Relaxed crystal structures

CsAg2AuTe2 (C2/m), relaxed in r2SCAN+rVV10:
{"group": "C2/m", "cell": {"a": 17.271, "b": 4.673, "c": 9.542, "beta": 112.33}, "sites": [["Cs", "4i", 0.1296, 0, 0.0491], ["Ag", "4i", 0.0884, 0, 0.4145], ["Ag", "4i", 0.4049, 0, 0.3967], ["Au", "4i", 0.305, 0, 0.5833], ["Te", "4i", 0.1972, 0, 0.7186], ["Te", "4i", 0.4797, 0, 0.7494]]}

Cs3AgTe2 (R-3c), relaxed in r2SCAN+rVV10:
{"group": "R-3c", "cell": {"a": 10.277, "c": 20.336}, "sites": [["Cs", "18e", 0.2868, 0, 0.25], ["Ag", "6b", 0, 0, 0], ["Te", "12c", 0, 0, 0.1288]]}

AgAuTe (C2/m), relaxed in r2SCAN+rVV10:
{"group": "C2/m", "cell": {"a": 7.625, "b": 6.922, "c": 5.579, "beta": 99.86}, "sites": [["Ag", "4i", 0.0503, 0, 0.2596], ["Au", "4e", 0.25, 0.25, 0], ["Te", "4i", 0.3185, 0, 0.6746]]}

Cs2Ag12Te7 (P-3), relaxed in r2SCAN+rVV10:
{"group": "P-3", "cell": {"a": 11.541, "c": 4.751}, "sites": [["Cs", "2d", "1/3", "2/3", 0.2321], ["Ag", "6g", 0.0671, 0.3709, 0.8087], ["Ag", "6g", 0.1049, 0.2419, 0.3236], ["Te", "1a", 0, 0, 0], ["Te", "6g", 0.0891, 0.674, 0.716]]}
